Relaxed surfaces of Na3Fe5O9 (C2/c)

Miller indices refer to the conventional cell with roughly a = 13.4 Å, b = 12.1 Å, c = 5.3 Å, beta = 90.8°. A slab's termination, or an adsorbate's site, needn't be the most stable one. Unless it was free, the lattice is the bulk crystal's, which may come from another functional.

A (011) slab (50 Fe, 30 Na and 90 O atoms, net moment 1.8 μB), relaxed in r2SCAN+rVV10 with the first 67 atoms held:
170
Lattice="13.0423 0 0 -0.0667 13.3228 0 0 0 26.6868" pbc="T T F"
O 6.708 9.682 11.077
Na 0.669 3.484 11.237
O 12.302 7.85 11.178
O 12.151 1.77 11.321
Fe 0.877 6.615 11.342
O 7.074 6.618 11.405
Na 0.481 13.278 11.42
Na 0.726 9.75 11.45
O 2.485 5.5 11.567
Fe 6.239 11.409 11.585
Fe 6.1 5.063 11.663
O 4.589 1.765 11.781
O 4.331 7.843 11.819
Fe 6.425 1.818 11.905
O 7.111 3.546 11.882
Fe 6.203 8.154 11.963
O 7.889 12.156 12.046
O 9.365 1.063 12.231
Fe 11.019 5.055 12.37
O 10.138 9.667 12.442
Fe 10.815 11.399 12.445
O 12.866 5.362 12.509
O 12.646 11.45 12.543
O 1.654 7.718 12.742
Fe 11.146 8.146 12.66
Fe 11.006 1.808 12.762
Na 3.462 3.465 12.884
O 10.159 6.601 12.923
Na 3.641 13.261 12.904
O 5.078 11.444 13.006
O 4.955 5.355 13.123
Fe 3.373 6.595 13.12
Na 3.528 9.731 13.093
O 10.512 3.53 13.26
O 1.285 2.994 13.487
O 6.879 1.162 13.589
Na 8.222 10.118 13.648
O 6.661 8.404 13.731
Na 8.1 6.589 13.83
Fe 8.43 13.249 13.752
O 1.584 13.252 13.815
Na 8.346 3.061 13.86
Fe 0.816 4.72 13.996
O 10.038 12.134 13.977
Fe 0.61 11.697 14.073
O 11.95 1.155 14.229
O 12.142 8.399 14.191
Fe 0.935 8.452 14.315
O 1.622 10.18 14.292
Fe 0.78 1.466 14.373
O 2.466 5.467 14.456
O 3.875 7.697 14.641
Fe 5.529 11.689 14.781
O 4.715 2.978 14.853
Fe 5.392 4.71 14.855
O 7.377 11.996 14.919
O 7.223 4.761 14.954
Fe 5.723 1.458 15.071
O 9.273 1.03 15.152
Fe 5.516 8.443 15.172
Na 11.261 6.572 15.315
Na 11.015 10.099 15.295
O 4.67 13.235 15.333
O 12.698 4.756 15.416
Na 11.148 3.043 15.503
O 12.508 11.989 15.533
Fe 10.925 13.229 15.53
O 7.579 0.187 7.518
O 7.952 9.944 7.615
O 10.537 5.299 7.792
Fe 8.439 11.77 7.813
O 10.214 11.776 7.843
Fe 8.79 5.084 7.875
O 7.952 6.716 8.042
O 12.893 7.803 7.975
Fe 8.748 8.367 7.957
Na 1.281 3.668 8.133
O 8.053 3.436 8.201
Na 1.308 9.647 8.209
Na 1.598 0.007 8.274
O 2.627 5.497 8.296
Fe 8.342 1.637 8.414
O 2.616 11.434 8.41
Fe 1.173 6.652 8.572
O 4.825 1.189 8.747
O 12.254 3.011 8.704
Na 5.832 3.214 8.771
Na 5.965 10.091 8.839
Na 5.76 6.693 8.86
O 4.512 8.481 8.888
Fe 11.6 4.692 9.132
Fe 6.172 13.309 9.088
O 12.549 13.281 9.099
Fe 11.467 11.778 9.151
O 9.999 8.443 9.261
O 9.819 1.24 9.417
Fe 11.873 8.482 9.403
O 12.432 10.242 9.439
Fe 11.703 1.493 9.54
O 7.725 12.019 9.545
O 0.193 5.464 9.683
O 2.629 3.05 9.912
O 1.77 7.786 9.938
Fe 3.233 4.842 9.957
Fe 3.271 11.721 9.953
O 5.08 4.854 10.108
O 5.125 12.027 10.112
O 7.232 1.257 10.197
Fe 3.657 1.539 10.186
Fe 3.473 8.528 10.298
O 2.622 0.013 10.458
Na 8.903 10.164 10.489
O 10.487 4.781 10.616
Na 9.187 6.703 10.603
O 10.413 12.054 10.712
Na 9.039 3.076 10.804
Fe 8.857 13.208 10.762
O 2.917 10.252 10.888
O 5.006 10.163 15.647
O 8.843 9.582 15.826
Na 2.777 3.43 15.951
O 1.321 7.795 16.001
O 1.293 1.743 16.122
Fe 2.886 6.669 16.066
Na 2.56 13.171 16.182
O 9.188 6.489 16.273
Na 2.816 9.73 16.254
Fe 8.283 11.268 16.442
Fe 8.173 4.98 16.544
O 4.526 5.301 16.523
O 6.734 1.656 16.63
O 6.503 7.835 16.681
O 10.003 12.048 16.749
Fe 8.579 1.671 16.797
O 9.18 3.453 16.845
Fe 8.445 8.121 16.849
O 11.599 1.037 17.043
Fe 0.101 5.019 17.205
O 3.871 7.844 17.191
O 1.966 5.293 17.347
O 12.339 9.597 17.326
Fe 12.891 11.353 17.371
O 1.712 11.413 17.515
Fe 0.22 1.82 17.636
Fe 0.266 8.061 17.618
Fe 5.612 6.497 17.707
O 12.24 6.557 17.652
Na 5.92 13.111 17.779
O 6.968 5.291 17.933
O 7.246 11.381 17.853
Na 6.001 3.242 18.026
O 12.578 3.499 18.028
Na 5.808 9.762 17.951
Fe 10.529 13.164 18.205
Fe 3.515 4.911 18.288
O 9.199 0.998 18.42
O 3.772 3.12 18.532
Na 10.212 6.551 18.494
O 9.026 8.364 18.484
Na 10.528 2.863 18.61
Na 10.371 10.111 18.551
O 11.846 12.05 18.739
O 3.788 13.138 18.672
Fe 2.995 11.498 18.797
Fe 3.031 1.461 18.858
O 1.515 8.08 18.924
Fe 3.296 8.107 18.928
O 1.275 1.239 18.973
O 3.794 9.914 19.137
O 4.304 6.351 19.201

A (510) slab (40 Fe, 24 Na and 72 O atoms, net moment 1.1 μB), relaxed in r2SCAN+rVV10 with the first 57 atoms held:
136
Lattice="5.2705 0 0 -0.0825 30.5597 0 0 0 27.515" pbc="T T F"
Na 3.866 29.442 11.506
O 1.233 29.482 11.498
O 3.208 3.953 11.635
O 1.923 20.874 11.56
O 2.173 23.917 11.598
O 4.596 22.298 11.829
O 0.835 11.049 11.926
Na 1.158 13.334 11.892
Fe 3.726 20.635 11.884
Fe 1.477 4.354 12.199
Fe 4.093 2.406 12.301
Na 3.794 11.49 12.304
Fe 1.305 25.501 12.384
O 0.622 2.751 12.501
O 4.558 16.169 12.611
Fe 3.941 23.975 12.725
Na 1.394 7.432 12.808
Fe 1.09 16.523 12.802
Fe 3.728 14.561 12.917
Na 4.029 5.578 13.222
O 4.351 7.852 13.187
Fe 1.375 28.828 13.225
O 0.49 27.144 13.281
O 1.96 14.994 13.46
O 2.888 25.599 13.509
Na 1.23 20.035 13.607
O 3.868 19.995 13.617
O 3.175 28.6 13.553
O 1.715 5.359 13.744
Fe 1.093 10.815 13.753
O 0.253 24.365 13.785
O 4.808 13.43 13.94
O 3.47 1.929 13.963
Fe 4.029 27.021 13.961
O 1.233 17.839 14.099
Na 3.866 17.799 14.107
O 1.923 9.23 14.16
O 2.173 12.274 14.198
O 3.125 22.869 14.236
O 4.596 10.655 14.429
Na 1.158 1.691 14.493
Fe 3.726 8.992 14.484
O 0.752 29.966 14.527
Fe 1.394 23.27 14.799
Fe 4.01 21.322 14.902
Na 3.711 30.407 14.904
Fe 1.305 13.858 14.984
O 0.54 21.668 15.101
O 4.558 4.526 15.211
Fe 3.941 12.332 15.325
Fe 1.09 4.88 15.403
Na 1.311 26.348 15.408
Fe 3.728 2.918 15.517
Fe 1.375 17.184 15.826
Na 3.946 24.495 15.822
O 4.268 26.768 15.788
O 0.49 15.501 15.881
O 4.582 8.857 7.24
Na 1.357 0.204 7.766
Fe 1 9.082 7.823
Fe 3.867 7.354 7.904
O 4.414 0.46 8.039
O 2.097 7.673 8.219
Na 1.533 12.725 8.195
Na 3.912 28.86 8.176
O 3.842 12.727 8.369
O 1.702 28.742 8.543
Na 3.88 10.603 8.748
O 4.901 6.159 8.769
Fe 1.202 3.573 8.934
O 1.286 10.551 8.851
O 2.017 1.992 8.992
O 2.279 5.018 9.043
O 3.514 15.693 9.096
Fe 3.846 1.628 9.222
O 4.693 3.344 9.248
Fe 4.272 14.032 9.465
Fe 1.396 6.586 9.794
O 0.809 14.21 9.794
O 4.573 27.769 10.049
Fe 4.017 5.02 10.112
Fe 1.13 28.203 10.115
Fe 2.135 15.378 10.197
Na 1.356 19.103 10.361
Fe 1.457 9.94 10.599
Na 4.223 17.28 10.614
Fe 3.746 26.302 10.63
O 0.576 8.236 10.67
O 4.402 19.451 10.741
O 2.98 6.714 10.899
O 3.262 9.705 10.901
O 1.984 26.677 10.891
Na 1.343 1.081 11.041
O 3.935 1.09 11.023
O 1.702 16.929 11.097
O 0.345 5.427 11.153
O 3.355 13.839 11.226
Fe 4.111 8.134 11.369
O 4.825 25.084 11.401
Fe 1.107 22.466 11.468
O 1.942 3.297 16.026
O 2.891 13.903 16.084
O 3.199 16.87 16.102
Na 1.25 8.279 16.201
O 3.961 8.321 16.177
O 1.637 24.251 16.158
O 0.271 12.716 16.331
Fe 4.028 15.304 16.277
O 4.8 1.673 16.368
Fe 0.946 29.725 16.389
O 3.451 20.772 16.485
O 1.451 6.131 16.707
O 1.826 28.171 16.726
Na 3.934 6.113 16.813
O 3.168 11.159 16.808
Na 1.246 20.595 16.921
Fe 3.608 28.058 16.866
O 2.081 0.597 16.952
Fe 1.415 11.478 17.014
O 0.822 18.388 16.992
Na 3.877 18.727 17.229
O 4.492 29.62 17.283
Fe 1.213 2.279 17.632
Fe 4.044 9.585 17.569
O 0.599 10.02 17.644
Fe 3.883 0.814 17.807
O 0.409 4.021 18.246
Fe 1.513 5.523 18.503
O 2.737 2.272 18.723
O 5.099 1.744 18.932
Fe 4.125 3.392 18.85
O 3.288 4.954 18.856
O 3.526 8.902 19.105
Na 1.309 8.864 19.479
O 0.95 6.708 19.664
Na 3.976 6.859 19.974

A (311) slab (40 Fe, 24 Na and 72 O atoms, net moment 3.4 μB), relaxed in r2SCAN+rVV10 with the first 54 atoms held:
136
Lattice="10.3375 0 0 4.2389 12.3343 0 0 0 28.046" pbc="T T F"
Fe 7.902 10.759 11.576
Fe 13.466 11.783 11.724
Fe 5.103 8.787 11.821
O 3.135 2.911 11.862
O 6.532 7.475 11.947
Na 11.03 9.822 11.904
O 6.033 2.351 12.106
O 9.043 3.05 12.109
O 12.08 5.484 12.339
Fe 12.573 7.251 12.309
O 8.81 9.393 12.419
Fe 8.333 7.616 12.463
O 0.283 0.197 12.654
O 11.859 11.839 12.659
O 4.028 7.456 12.798
Na 9.868 5.057 12.86
O 7.422 11.966 12.896
Fe 7.438 3.08 13.047
Fe 5.523 6.004 13.033
Fe 2.642 4.11 13.185
O 7.125 4.922 13.241
Na 4.48 1.364 13.515
O 5.464 9.777 13.533
O 11.69 8.27 13.589
Fe 5.772 11.624 13.668
Na 10.095 2.016 13.979
O 4.221 4.778 13.952
O 8.946 6.925 14.082
Na 13.442 9.694 14.067
Fe 7.432 0.104 14.385
O 7.741 1.976 14.519
O 1.501 3.433 14.455
Na 8.719 10.356 14.526
O 6.035 6.787 14.766
Fe 10.547 7.597 14.861
Fe 5.773 8.622 15.009
Fe 7.748 5.626 15.106
O 10.019 12.084 15.146
O 9.177 4.314 15.232
Na 3.337 6.661 15.189
O 12.917 11.524 15.39
O 5.589 12.223 15.394
O 4.387 2.323 15.623
Fe 4.881 4.09 15.594
Fe 10.978 4.454 15.748
O 11.455 6.232 15.704
O 4.167 8.678 15.943
O 7.167 9.37 15.938
Na 2.176 1.896 16.145
O 6.673 4.295 16.082
O 10.067 8.805 16.181
Fe 8.168 2.843 16.317
Fe 14.322 12.253 16.332
Fe 5.287 0.949 16.47
Na 4.492 9.156 7.108
O 9.225 0.998 7.544
O 6.446 10.004 7.813
Na 9.392 4.397 8.031
O 12.891 8.44 7.993
O 6.466 0.116 8.264
Na 3.916 0.586 8.549
O 10.684 6.134 8.624
Fe 12.673 11.971 8.596
Fe 10.608 1.27 8.714
Fe 6.58 2.009 8.651
Fe 12.37 6.853 8.685
O 3.806 10.762 8.728
O 6.359 6.359 9.018
O 3.305 5.646 9.126
O 9.52 8.983 9.118
Fe 10.084 10.71 9.1
Fe 5.698 10.87 9.131
O 1.782 0.397 9.159
Na 7.238 8.425 9.187
O 7.757 3.297 9.264
O 4.955 2.412 9.393
O 10.631 2.965 9.45
Fe 13.272 9.275 9.724
Fe 4.857 6.297 9.768
Fe 10.152 7.432 9.843
O 11.781 10.703 9.887
O 4.506 8.086 10.013
O 9.09 0.684 10.215
Na 1.849 4.337 10.263
O 8.946 11.548 10.297
Fe 9.05 2.593 10.364
O 11.942 7.833 10.54
Na 7.417 5.228 10.658
O 6.293 10.148 10.785
Na 6.45 0.47 10.994
Fe 4.792 3.223 11.025
O 5.135 5.102 11.155
O 9.182 6.624 11.155
Na 1.976 1.081 11.321
O 3.419 9.933 11.546
O 9.759 1.76 16.48
Na 11.222 10.634 16.707
O 4.017 5.081 16.892
O 8.08 6.633 16.862
Fe 8.412 8.487 17.014
Na 6.749 11.24 17.034
O 6.879 1.562 17.242
Na 5.803 6.462 17.376
O 11.592 3.874 17.471
Fe 4.194 9.127 17.695
O 4.235 0.158 17.755
Na 11.34 7.383 17.802
O 4.157 11.056 17.817
O 8.7 3.611 18.039
O 1.421 1.091 18.218
Fe 3.035 4.273 18.197
Fe 8.331 5.409 18.317
Fe 10.327 2.411 18.429
O 12.951 8.731 18.615
O 8.292 9.312 18.649
O 5.478 8.416 18.794
Fe 7.516 0.823 18.921
O 3.685 2.736 18.933
Na 5.953 3.29 18.878
O 11.42 11.303 18.871
Fe 3.118 1.008 18.952
O 9.872 6.093 18.994
O 6.81 5.363 19.078
O 9.402 0.982 19.309
Fe 12.908 10.41 19.345
Fe 11.15 4.888 19.381
O 2.507 5.573 19.414
Fe 6.665 9.714 19.35
Na 9.307 11.133 19.509
Fe 4.78 11.998 19.497
O 6.678 11.582 19.803
Na 3.895 7.223 19.976
O 10.651 3.304 20.057
O 6.734 1.685 20.23
O 3.856 10.819 20.532
Na 8.65 2.626 20.898

A (101) slab (50 Fe, 30 Na and 90 O atoms, net moment 0.8 μB), relaxed in r2SCAN+rVV10 with the first 66 atoms held:
170
Lattice="11.93 0 0 0 14.2667 0 0 0 27.74" pbc="T T F"
Fe 1.919 5.626 11.542
Fe 4.046 12.759 11.542
O 4.672 0.202 11.921
O 1.293 7.335 11.921
O 9.707 4.732 12.129
Na 10.986 6.786 12.057
O 8.188 11.865 12.129
Na 6.909 13.919 12.057
O 8.378 1.443 12.169
O 11.298 2.197 12.151
O 9.517 8.577 12.169
O 6.597 9.33 12.151
O 2.19 2.006 12.331
O 0.593 4.537 12.282
O 3.555 5.281 12.299
O 3.775 9.139 12.331
O 5.372 11.67 12.282
O 2.41 12.414 12.299
Na 5.015 7.069 12.418
Na 0.95 14.202 12.418
O 7.242 6.522 12.553
O 10.653 13.655 12.553
Fe 10.008 1.087 12.948
Fe 7.887 8.22 12.948
Fe 3.845 1.397 13.046
Fe 2.12 8.53 13.046
Fe 0.782 2.865 13.534
O 4.861 2.888 13.465
Na 7.11 2.89 13.463
O 1.104 10.022 13.465
Fe 5.183 9.999 13.534
Na 10.784 10.024 13.463
Fe 3.858 4.389 13.888
Fe 2.107 11.522 13.888
Fe 10.011 4.683 14.003
Fe 7.884 11.816 14.003
O 10.637 6.392 14.382
O 7.258 13.526 14.382
Na 0.944 5.843 14.518
Na 5.021 12.976 14.518
O 3.552 0.5 14.63
O 0.632 1.254 14.612
O 2.223 3.789 14.59
O 2.413 7.634 14.63
O 5.333 8.387 14.612
O 3.742 10.922 14.59
O 11.337 3.594 14.743
O 6.557 10.727 14.743
O 9.74 1.062 14.792
O 8.375 4.338 14.759
O 8.155 8.196 14.792
O 9.52 11.471 14.759
Na 6.915 6.126 14.878
Na 10.98 13.259 14.878
O 4.688 5.579 15.013
O 1.277 12.712 15.013
Fe 1.922 0.144 15.409
Fe 4.043 7.277 15.409
Fe 8.085 0.454 15.507
Fe 9.81 7.587 15.507
Na 4.82 1.947 15.924
O 7.069 1.945 15.926
Na 1.145 9.081 15.924
O 10.826 9.079 15.926
Fe 11.148 1.922 15.995
Fe 6.747 9.056 15.995
O 2.08 3.986 7.304
O 3.887 11.119 7.304
Fe 3.584 3.638 8.226
Fe 2.383 10.773 8.226
O 5.001 4.757 8.444
O 0.965 11.89 8.444
Fe 0.933 4.648 8.611
O 11.454 5.765 8.56
Fe 5.033 11.782 8.611
O 6.443 12.896 8.564
Na 7.241 4.503 8.69
Na 10.655 11.641 8.689
Fe 10.053 6.719 9.128
Fe 7.843 13.855 9.129
Fe 4.069 6.094 9.282
Fe 1.897 13.228 9.282
Na 4.975 0.628 9.509
O 7.187 1.251 9.484
Na 0.99 7.76 9.506
O 10.707 8.382 9.486
O 3.523 2.441 9.606
O 2.256 5.718 9.632
O 2.442 9.574 9.606
O 3.709 12.851 9.631
Na 10.946 1.059 9.665
O 8.372 6.261 9.707
Na 6.95 8.189 9.66
O 9.524 13.395 9.707
O 0.612 3.275 9.817
O 5.353 10.408 9.817
O 9.736 3.005 9.889
O 8.158 10.136 9.89
O 1.182 0.41 10.066
O 4.784 7.543 10.067
Fe 1.906 2.052 10.474
Fe 4.059 9.184 10.472
Fe 8.134 2.378 10.599
Fe 9.762 9.511 10.598
O 7.096 3.885 11.005
O 10.798 11.018 11.004
Na 4.869 3.711 11.11
Fe 11.059 3.685 11.095
Na 1.096 10.847 11.108
Fe 6.837 10.819 11.092
Fe 8.097 5.404 11.371
Fe 9.8 12.54 11.371
Fe 8.082 3.465 16.383
Fe 9.87 10.624 16.386
Fe 1.859 3.707 16.49
Fe 4.087 10.856 16.488
O 11.508 0.165 16.767
O 1.165 5.395 16.878
O 6.446 7.341 16.851
O 4.791 12.533 16.875
O 9.675 2.75 17.041
O 9.46 6.692 17.093
O 8.238 9.904 17.1
O 8.447 13.873 17.13
O 2.297 0.015 17.224
O 0.567 2.564 17.21
Na 10.869 4.771 17.186
Na 5.086 5.079 17.2
O 3.652 7.116 17.209
O 5.383 9.694 17.202
Na 7.03 11.955 17.173
Na 0.91 12.26 17.197
O 3.491 3.398 17.279
O 2.465 10.529 17.296
O 7.368 4.725 17.572
O 10.545 11.884 17.561
Fe 10.165 13.729 17.827
Fe 7.781 6.529 17.851
Fe 2 6.557 18.024
Fe 3.95 13.724 18.008
O 4.836 1.038 18.266
Na 7.073 1.02 18.344
Fe 4.992 7.941 18.347
O 1.131 8.147 18.278
Fe 0.872 0.811 18.418
Na 10.863 7.924 18.417
Fe 3.713 2.397 18.856
Fe 2.229 9.521 18.868
Fe 8.221 9.565 18.933
Fe 9.863 2.493 19.008
O 10.547 0.835 19.087
O 7.757 7.909 19.144
O 5.365 6.327 19.3
O 0.688 13.375 19.308
O 2.055 1.82 19.417
O 10.595 3.967 19.399
O 3.885 8.934 19.415
O 7.268 10.822 19.37
O 9.784 9.567 19.454
O 8.293 2.406 19.595
Na 0.892 3.795 19.631
O 2.358 5.599 19.563
Na 5.035 10.885 19.562
O 3.69 12.74 19.56
Na 11.153 11.32 19.708
Na 6.897 4.108 19.761
O 4.613 3.592 19.979
Fe 4.066 5.299 19.999
Fe 2.001 12.402 20.028
O 1.43 10.699 20.058

A (101) slab (50 Fe, 30 Na and 90 O atoms), relaxed in r2SCAN+rVV10 with the first 66 atoms held:
170
Lattice="11.93 0 0 0 14.2667 0 0 0 27.74" pbc="T T F"
Fe 1.919 5.626 11.542
Fe 4.046 12.759 11.542
O 4.672 0.202 11.921
O 1.293 7.335 11.921
O 9.707 4.732 12.129
Na 10.986 6.786 12.057
O 8.188 11.865 12.129
Na 6.909 13.919 12.057
O 8.378 1.443 12.169
O 11.298 2.197 12.151
O 9.517 8.577 12.169
O 6.597 9.33 12.151
O 2.19 2.006 12.331
O 0.593 4.537 12.282
O 3.555 5.281 12.299
O 3.775 9.139 12.331
O 5.372 11.67 12.282
O 2.41 12.414 12.299
Na 5.015 7.069 12.418
Na 0.95 14.202 12.418
O 7.242 6.522 12.553
O 10.653 13.655 12.553
Fe 10.008 1.087 12.948
Fe 7.887 8.22 12.948
Fe 3.845 1.397 13.046
Fe 2.12 8.53 13.046
Fe 0.782 2.865 13.534
O 4.861 2.888 13.465
Na 7.11 2.89 13.463
O 1.104 10.022 13.465
Fe 5.183 9.999 13.534
Na 10.784 10.024 13.463
Fe 3.858 4.389 13.888
Fe 2.107 11.522 13.888
Fe 10.011 4.683 14.003
Fe 7.884 11.816 14.003
O 10.637 6.392 14.382
O 7.258 13.526 14.382
Na 0.944 5.843 14.518
Na 5.021 12.976 14.518
O 3.552 0.5 14.63
O 0.632 1.254 14.612
O 2.223 3.789 14.59
O 2.413 7.634 14.63
O 5.333 8.387 14.612
O 3.742 10.922 14.59
O 11.337 3.594 14.743
O 6.557 10.727 14.743
O 9.74 1.062 14.792
O 8.375 4.338 14.759
O 8.155 8.196 14.792
O 9.52 11.471 14.759
Na 6.915 6.126 14.878
Na 10.98 13.259 14.878
O 4.688 5.579 15.013
O 1.277 12.712 15.013
Fe 1.922 0.144 15.409
Fe 4.043 7.277 15.409
Fe 8.085 0.454 15.507
Fe 9.81 7.587 15.507
Na 4.82 1.947 15.924
O 7.069 1.945 15.926
Na 1.145 9.081 15.924
O 10.826 9.079 15.926
Fe 11.148 1.922 15.995
Fe 6.747 9.056 15.995
O 2.085 3.984 7.305
O 3.879 11.117 7.305
Fe 3.591 3.614 8.215
Fe 2.374 10.746 8.214
O 4.996 4.744 8.464
O 0.969 11.878 8.464
Fe 0.94 4.649 8.612
O 11.457 5.761 8.56
Fe 5.025 11.783 8.611
O 6.438 12.894 8.559
Na 7.241 4.501 8.693
Na 10.655 11.635 8.693
Fe 10.054 6.714 9.128
Fe 7.841 13.847 9.127
Fe 4.067 6.095 9.284
Fe 1.899 13.229 9.283
Na 4.982 0.624 9.511
O 7.192 1.246 9.484
Na 0.983 7.757 9.511
O 10.703 8.38 9.484
O 3.523 2.427 9.603
O 2.253 5.728 9.634
O 2.442 9.56 9.603
O 3.712 12.862 9.634
Na 10.94 1.054 9.67
O 8.372 6.257 9.706
Na 6.956 8.188 9.67
O 9.523 13.39 9.706
O 0.615 3.277 9.818
O 5.349 10.411 9.818
O 9.737 3.004 9.89
O 8.158 10.138 9.89
O 1.177 0.409 10.065
O 4.788 7.542 10.065
Fe 1.905 2.05 10.474
Fe 4.06 9.184 10.474
Fe 8.134 2.377 10.599
Fe 9.761 9.51 10.599
O 7.096 3.883 11.005
O 10.8 11.017 11.005
Na 4.868 3.703 11.107
Fe 11.058 3.686 11.094
Na 1.097 10.837 11.107
Fe 6.836 10.82 11.094
Fe 8.096 5.403 11.372
Fe 9.799 12.537 11.372
Fe 8.062 3.475 16.386
Fe 9.833 10.609 16.387
Fe 1.872 3.718 16.49
Fe 4.092 10.852 16.49
O 11.481 0.191 16.819
O 6.415 7.325 16.821
O 1.164 5.396 16.877
O 4.801 12.529 16.877
O 9.667 2.75 17.074
O 9.467 6.709 17.107
O 8.228 9.884 17.075
O 8.429 13.843 17.108
O 0.586 2.556 17.204
Na 10.867 4.783 17.206
Na 5.081 5.105 17.2
O 3.646 7.128 17.212
O 5.379 9.689 17.204
Na 7.028 11.917 17.207
Na 0.885 12.239 17.199
O 2.319 14.262 17.213
O 3.503 3.403 17.283
O 2.462 10.537 17.284
O 7.366 4.736 17.567
O 10.53 11.87 17.567
Fe 7.769 6.561 17.836
Fe 10.127 13.695 17.835
Fe 1.992 6.574 18.019
Fe 3.973 13.708 18.019
O 4.841 1.032 18.269
O 1.124 8.165 18.27
Fe 0.956 0.813 18.363
Na 7.056 0.939 18.355
Fe 5.007 7.947 18.361
Na 10.839 8.069 18.356
Fe 3.738 2.404 18.859
Fe 2.226 9.537 18.859
Fe 9.752 2.448 18.993
Fe 8.147 9.581 18.991
O 10.285 0.785 19.136
O 7.617 7.917 19.137
O 5.32 6.308 19.304
O 0.647 13.44 19.304
O 2.086 1.813 19.412
O 10.631 3.803 19.4
O 3.879 8.946 19.412
O 7.264 10.932 19.399
O 8.186 2.441 19.547
O 9.713 9.576 19.544
Na 0.922 3.764 19.619
O 2.314 5.606 19.564
Na 5.042 10.896 19.62
O 3.653 12.74 19.564
Na 6.821 4.177 19.742
Na 11.078 11.312 19.741
O 4.581 3.598 20.014
Fe 4.017 5.301 20.012
O 1.387 10.731 20.016
Fe 1.95 12.434 20.012

A (11-2) slab (50 Fe, 30 Na and 90 O atoms, net moment 2.2 μB), relaxed in r2SCAN+rVV10 with the first 63 atoms held:
170
Lattice="8.9418 0 0 2.0156 18.5817 0 0 0 27.3284" pbc="T T F"
O 6.474 16.878 11.406
O 6.257 6.741 11.657
O 2.504 14.213 11.692
Fe 4.914 3.666 11.793
Na 4.33 12.822 11.762
O 8.445 14.886 11.772
Na 8.238 2.737 11.872
O 8.752 4.997 11.902
O 9.272 11.998 11.883
O 6.862 10.046 12
Fe 2.619 1.359 12.114
Fe 7.447 11.784 12.115
O 3.199 3.097 12.232
O 1.32 8.13 12.328
O 0.796 1.129 12.35
Na 1.832 10.391 12.356
Na 5.743 0.305 12.476
O 3.784 6.404 12.531
Fe 5.156 9.467 12.462
O 3.67 16.804 12.451
O 9.594 17.489 12.546
O 5.635 14.792 12.798
Na 8.011 8.246 12.875
O 4.034 10.844 12.921
Fe 2.341 18.046 13.011
Fe 8.724 16.015 13.273
Fe 5.535 16.821 13.281
O 3.488 0.248 13.354
O 5.584 4.384 13.377
Fe 2.374 7.18 13.501
Fe 5.571 6.413 13.611
Fe 8.775 5.137 13.744
O 7.066 12.346 13.829
O 5.491 8.355 13.927
Na 3.088 14.947 13.881
O 1.52 5.69 14.213
O 7.289 16.8 14.177
Na 3.347 4.3 14.283
O 7.462 6.363 14.293
Fe 5.946 13.725 14.313
O 8.288 3.475 14.404
Na 9.27 12.796 14.393
O 9.785 15.056 14.423
O 5.878 1.523 14.52
Fe 6.463 3.261 14.636
Fe 3.651 11.418 14.635
O 4.232 13.156 14.753
O 2.352 18.189 14.849
Na 0.848 1.868 14.877
O 1.828 11.188 14.871
Fe 4.172 0.944 14.983
O 2.686 8.282 14.972
Na 6.775 10.364 14.997
O 8.611 8.967 15.067
O 4.816 16.463 15.052
O 4.652 6.269 15.319
O 3.051 2.321 15.441
Na 9.043 18.305 15.396
Fe 1.357 9.523 15.532
Fe 7.741 7.493 15.794
Fe 4.552 8.298 15.802
O 4.52 10.307 15.874
O 6.616 14.443 15.897
Na 4.116 12.561 7.265
O 9.202 15.367 7.31
O 4.162 5.463 7.503
Na 7.67 17.126 7.536
O 3.436 14.625 7.623
Fe 4.567 7.283 7.767
O 4.024 8.96 7.8
O 6.309 13.609 7.905
Na 7.988 6.876 7.97
O 5.363 17.09 8.242
Fe 8.08 14.275 8.31
Fe 1.794 15.084 8.337
O 5.572 2.936 8.352
Fe 5.106 15.228 8.374
Fe 5.736 4.744 8.678
Na 3.453 2.191 8.8
O 7.337 10.851 8.826
Fe 2.998 5.207 8.93
O 1.8 3.862 8.997
O 5.91 6.811 8.981
Fe 8.967 3.465 9.056
O 7.662 4.818 9.134
Fe 6.184 12.124 9.196
O 5.707 0.036 9.337
O 4.42 11.523 9.295
O 9.625 13.6 9.29
O 8.299 1.823 9.43
Fe 3.702 9.835 9.378
Na 9.398 11.282 9.406
O 7.304 15.568 9.35
Fe 6.44 1.716 9.517
O 2.113 16.365 9.667
Na 0.797 0.058 9.758
Fe 6.073 17.833 9.837
Na 6.783 8.978 9.9
O 1.923 9.694 9.915
O 2.6 6.675 9.976
O 8.631 7.467 10.029
O 4.516 4.782 10.231
O 4.767 14.951 10.166
O 2.956 0.665 10.398
Na 8.91 16.842 10.401
Fe 1.383 8.039 10.483
Fe 7.718 6.002 10.709
Fe 4.56 6.866 10.815
O 4.515 8.795 10.778
O 6.576 12.917 10.87
Fe 3.279 15.708 10.98
Fe 6.56 14.951 11.115
O 6.033 2.325 11.247
Fe 9.755 13.671 11.208
Na 2.029 4.894 11.543
Fe 6.601 16.42 16.074
Fe 3.399 17.198 16.061
O 6.018 3.939 16.304
Fe 9.738 15.165 16.283
Na 2.042 6.378 16.377
O 6.578 18.374 16.393
O 6.282 8.323 16.624
Na 4.353 14.404 16.706
O 2.487 15.73 16.72
O 9.222 13.472 16.835
O 8.44 16.408 16.841
Na 8.29 4.187 16.887
Fe 4.92 5.292 16.911
O 8.76 6.626 17.095
Fe 2.737 2.802 17.225
O 6.87 11.567 17.277
Fe 7.428 13.361 17.271
O 3.258 4.594 17.395
O 3.747 7.621 17.413
O 1.584 9.829 17.367
O 0.877 2.568 17.463
Na 1.946 12.136 17.529
O 5.351 16.305 17.547
O 3.649 18.339 17.541
Fe 5.125 11.036 17.58
O 7.532 0.341 17.792
Na 5.898 2.061 17.91
O 4.209 12.546 18.036
Fe 0.244 0.969 18.106
Fe 5.58 18.422 18.064
Na 8.386 10.176 18.222
O 3.659 1.65 18.306
Fe 2.829 8.905 18.38
Fe 5.827 8.102 18.472
Fe 8.614 17.416 18.476
O 5.594 6.119 18.584
O 4.654 9.632 18.792
O 7.134 14.255 18.841
Fe 8.97 7.18 18.919
O 7.134 3.508 19.015
Fe 6.039 15.684 19.148
Na 2.89 16.566 19.062
Na 3.219 6.038 19.198
O 7.498 8.301 19.17
O 6.866 17.495 19.23
O 1.724 7.789 19.326
Fe 7.025 5.191 19.398
O 9.656 16.493 19.467
Fe 3.687 13.428 19.58
O 0.402 1.044 19.736
O 2.005 13.048 19.715
Na 9.203 14.358 19.785
Na 9.205 3.278 19.881
O 8.711 5.628 19.882
O 4.478 15.032 19.894
